Relaxed structures: Fm-3m Fe3Si(110) on P63/mcm Hf5Si3(10-10)

2 cells of Fe3Si(110) on 1 of Hf5Si3(10-10), with [001] along [0001]; the film is strained by −1.1% and −2.7% in the plane and +2.1% along its normal. The learned potential PET-MAD placed the film on the substrate, for up to three pairs of terminations. DFT then relaxed up to 6 Å on each side of the interface, with the rest of the substrate held and the rest of the film rigid, and the same atoms of each slab alone.

The interface (36 Fe, 20 Hf and 24 Si atoms), relaxed in r2SCAN+rVV10:
80
Lattice="5.4561 0 0 0 7.8458 0 0 0 38.4" pbc="T T F"
Si 1.361 2.375 7.137
Si 4.09 5.475 7.136
Hf 2.727 0.007 7.506
Hf 5.454 0.001 7.507
Hf 4.091 2.916 7.978
Hf 1.362 4.935 7.971
Si 4.092 0.881 9.758
Hf 1.364 1.959 9.803
Hf 4.09 5.891 9.802
Si 1.364 6.966 9.756
Hf 4.093 2.935 11.489
Hf 1.364 4.912 11.49
Hf 0 0 12.036
Hf 2.728 0 12.036
Si 1.364 2.391 12.425
Si 4.092 5.455 12.425
Si 4.092 1.532 13.913
Si 1.364 6.314 13.913
Hf 0 3.923 14.331
Hf 2.727 3.923 14.331
Hf 1.364 0.981 14.848
Hf 4.092 6.862 14.853
Hf 4.091 1.926 16.55
Si 1.363 3.029 16.582
Si 4.091 4.816 16.583
Hf 1.363 5.915 16.566
Hf 1.361 1.069 18.476
Hf 4.09 6.762 18.492
Hf 2.736 3.905 18.817
Hf 5.445 3.902 18.816
Si 4.089 1.52 19.116
Si 1.361 6.262 19.168
Fe 0.001 1.745 21.029
Fe 2.715 1.745 21.027
Fe 2.813 5.662 21.027
Fe 5.359 5.662 21.025
Fe 1.357 7.624 21.116
Fe 1.359 3.714 21.193
Si 4.086 3.676 21.315
Si 4.086 7.659 21.274
Si 1.358 1.734 23.127
Fe 4.085 1.735 23.141
Si 1.357 5.65 23.121
Fe 0.02 7.613 23.149
Fe 2.695 7.613 23.148
Fe 0.017 3.698 23.193
Fe 2.698 3.699 23.193
Fe 4.086 5.654 23.168
Si 4.085 7.618 25.14
Fe 2.727 1.728 25.164
Fe 5.444 1.728 25.164
Fe 1.357 3.691 25.19
Si 4.086 3.689 25.177
Fe 2.727 5.656 25.171
Fe 5.444 5.656 25.172
Fe 1.357 7.617 25.171
Si 1.357 1.73 27.185
Fe 4.085 1.73 27.185
Fe 2.721 3.691 27.185
Fe 5.449 3.691 27.185
Si 1.357 5.652 27.185
Fe 4.085 5.652 27.185
Fe 2.721 7.614 27.185
Fe 5.449 7.614 27.185
Fe 2.721 1.73 29.209
Fe 5.449 1.73 29.209
Fe 1.357 3.691 29.209
Si 4.085 3.691 29.209
Fe 2.721 5.652 29.209
Fe 5.449 5.652 29.209
Fe 1.357 7.614 29.209
Si 4.085 7.614 29.209
Si 1.357 1.73 31.233
Fe 4.085 1.73 31.233
Fe 2.721 3.691 31.233
Fe 5.449 3.691 31.233
Si 1.357 5.652 31.233
Fe 4.085 5.652 31.233
Fe 2.721 7.614 31.233
Fe 5.449 7.614 31.233

The strained slab of Fm-3m Fe3Si(110) alone (36 Fe and 12 Si atoms), relaxed in r2SCAN+rVV10:
48
Lattice="5.4561 0 0 0 7.8458 0 0 0 24" pbc="T T F"
Fe 2.739 1.728 6.867
Fe 5.428 1.728 6.867
Fe 2.739 5.65 6.867
Fe 5.428 5.65 6.867
Fe 1.356 3.689 7.028
Si 4.083 3.689 6.958
Fe 1.356 7.612 7.028
Si 4.083 7.612 6.958
Si 1.356 1.728 8.972
Fe 4.084 1.728 8.961
Fe 0.001 3.689 8.97
Fe 2.71 3.689 8.97
Si 1.356 5.651 8.972
Fe 4.084 5.651 8.961
Fe 0.001 7.612 8.97
Fe 2.71 7.612 8.97
Fe 2.729 1.728 10.985
Fe 5.439 1.728 10.985
Fe 1.356 3.69 10.997
Si 4.084 3.69 10.974
Fe 2.729 5.651 10.985
Fe 5.439 5.651 10.985
Fe 1.356 7.613 10.997
Si 4.084 7.613 10.974
Si 1.356 1.729 13.012
Fe 4.084 1.729 13.012
Fe 2.72 3.69 13.012
Fe 5.448 3.69 13.012
Si 1.356 5.652 13.012
Fe 4.084 5.652 13.012
Fe 2.72 7.613 13.012
Fe 5.448 7.613 13.012
Fe 2.72 1.729 15.037
Fe 5.448 1.729 15.037
Fe 1.356 3.69 15.037
Si 4.084 3.69 15.037
Fe 2.72 5.652 15.037
Fe 5.448 5.652 15.037
Fe 1.356 7.613 15.037
Si 4.084 7.613 15.037
Si 1.356 1.729 17.061
Fe 4.084 1.729 17.061
Fe 2.72 3.69 17.061
Fe 5.448 3.69 17.061
Si 1.356 5.652 17.061
Fe 4.084 5.652 17.061
Fe 2.72 7.613 17.061
Fe 5.448 7.613 17.061

The interface (36 Fe, 20 Hf and 24 Si atoms), relaxed in r2SCAN+rVV10:
80
Lattice="5.4561 0 0 0 7.8458 0 0 0 38.4" pbc="T T F"
Si 4.098 0.87 7.178
Si 1.359 6.978 7.174
Hf 1.365 1.866 7.258
Hf 4.088 5.982 7.255
Hf 4.093 2.942 8.828
Hf 1.364 4.902 8.828
Hf 0 0.001 9.439
Hf 2.728 0.001 9.436
Si 1.368 2.39 9.825
Si 4.094 5.456 9.824
Si 4.092 1.54 11.297
Si 1.366 6.304 11.295
Hf 0 3.922 11.692
Hf 2.728 3.924 11.691
Hf 1.364 0.991 12.236
Hf 4.092 6.855 12.236
Hf 4.092 1.981 13.952
Si 1.364 3.064 13.952
Si 4.092 4.782 13.952
Hf 1.364 5.865 13.952
Hf 1.364 0.987 15.646
Hf 4.092 6.798 15.715
Hf 2.729 3.916 16.229
Hf 5.455 3.915 16.229
Si 4.091 1.457 16.539
Si 1.363 6.344 16.59
Si 1.365 2.353 18.137
Si 4.093 5.46 18.376
Hf 0.006 0.017 18.581
Hf 2.722 0.017 18.581
Hf 4.091 2.826 18.791
Hf 1.365 4.887 18.869
Fe 0.114 2.438 20.87
Fe 2.588 2.437 20.86
Fe 2.716 6.342 20.889
Fe 5.439 6.34 20.886
Fe 4.082 0.519 20.994
Fe 4.078 4.392 21.007
Si 1.351 0.414 21.108
Si 1.351 4.407 21.393
Fe 2.734 0.474 23.039
Fe 5.426 0.475 23.041
Fe 1.353 2.431 23.048
Si 4.079 2.428 22.987
Si 4.08 6.382 23.035
Fe 2.773 4.401 23.124
Fe 5.386 4.4 23.124
Fe 1.351 6.373 23.053
Si 1.352 0.471 25.05
Fe 4.08 0.465 25.068
Fe 2.713 2.428 25.07
Fe 5.447 2.428 25.07
Si 1.352 4.387 25.058
Fe 4.08 4.391 25.116
Fe 2.704 6.353 25.077
Fe 5.455 6.354 25.077
Fe 2.716 0.458 27.093
Fe 5.444 0.458 27.093
Fe 1.351 2.419 27.093
Si 4.08 2.419 27.093
Fe 2.716 4.38 27.093
Fe 5.444 4.38 27.093
Fe 1.351 6.342 27.093
Si 4.08 6.342 27.093
Si 1.351 0.458 29.117
Fe 4.08 0.458 29.117
Fe 2.716 2.419 29.117
Fe 5.444 2.419 29.117
Si 1.351 4.38 29.117
Fe 4.08 4.38 29.117
Fe 2.716 6.342 29.117
Fe 5.444 6.342 29.117
Fe 2.716 0.458 31.142
Fe 5.444 0.458 31.142
Fe 1.351 2.419 31.142
Si 4.08 2.419 31.142
Fe 2.716 4.38 31.142
Fe 5.444 4.38 31.142
Fe 1.351 6.342 31.142
Si 4.08 6.342 31.142

The interface (36 Fe, 20 Hf and 24 Si atoms), relaxed in r2SCAN+rVV10:
80
Lattice="5.4561 0 0 0 7.8458 0 0 0 38.4" pbc="T T F"
Hf 4.095 2.814 7.176
Hf 1.36 5.035 7.175
Hf 0.001 0.001 7.621
Hf 2.728 7.845 7.618
Si 1.369 2.407 7.819
Si 4.093 5.44 7.814
Si 4.09 1.504 9.515
Si 1.364 6.341 9.514
Hf 2.727 3.925 9.804
Hf 5.455 3.923 9.806
Hf 1.363 1.008 10.397
Hf 4.089 6.837 10.396
Hf 4.092 1.981 12.111
Si 1.364 3.064 12.111
Si 4.092 4.782 12.111
Hf 1.364 5.865 12.111
Hf 1.364 0.991 13.827
Hf 4.092 6.855 13.827
Hf 0 3.919 14.368
Hf 2.729 3.919 14.368
Si 4.093 1.522 14.788
Si 1.365 6.313 14.784
Si 1.365 2.372 16.215
Si 4.094 5.444 16.231
Hf 0.001 7.823 16.724
Hf 2.73 7.823 16.724
Hf 4.094 2.923 17.198
Hf 1.366 4.888 17.2
Hf 1.367 1.922 18.847
Hf 4.095 5.822 18.875
Si 4.095 0.936 18.989
Si 1.367 6.832 19.053
Fe 2.859 1.991 20.989
Fe 5.333 1.991 20.99
Fe 1.368 3.915 20.996
Fe 0.064 5.923 21.096
Fe 2.672 5.923 21.097
Fe 1.368 0.084 21.159
Si 4.096 4.024 21.169
Si 4.096 7.774 21.236
Si 1.368 1.984 23.006
Fe 0.017 0.034 23.15
Fe 2.72 0.034 23.15
Fe 4.096 1.997 23.119
Fe 0.039 3.942 23.082
Fe 2.698 3.942 23.082
Si 1.368 5.919 23.148
Fe 4.096 5.896 23.128
Fe 1.368 0.011 25.145
Si 4.097 0.016 25.131
Fe 0.01 1.98 25.113
Fe 2.727 1.98 25.113
Fe 1.368 3.941 25.119
Si 4.097 3.932 25.083
Fe 2.747 5.894 25.134
Fe 5.446 5.894 25.134
Fe 0.004 0.014 27.139
Fe 2.732 0.014 27.139
Si 1.368 1.976 27.139
Fe 4.096 1.976 27.139
Fe 0.004 3.937 27.139
Fe 2.732 3.937 27.139
Si 1.368 5.899 27.139
Fe 4.096 5.899 27.139
Fe 1.368 0.014 29.163
Si 4.096 0.014 29.163
Fe 0.004 1.976 29.163
Fe 2.732 1.976 29.163
Fe 1.368 3.937 29.163
Si 4.096 3.937 29.163
Fe 0.004 5.899 29.163
Fe 2.732 5.899 29.163
Fe 0.004 0.014 31.188
Fe 2.732 0.014 31.188
Si 1.368 1.976 31.188
Fe 4.096 1.976 31.188
Fe 0.004 3.937 31.188
Fe 2.732 3.937 31.188
Si 1.368 5.899 31.188
Fe 4.096 5.899 31.188
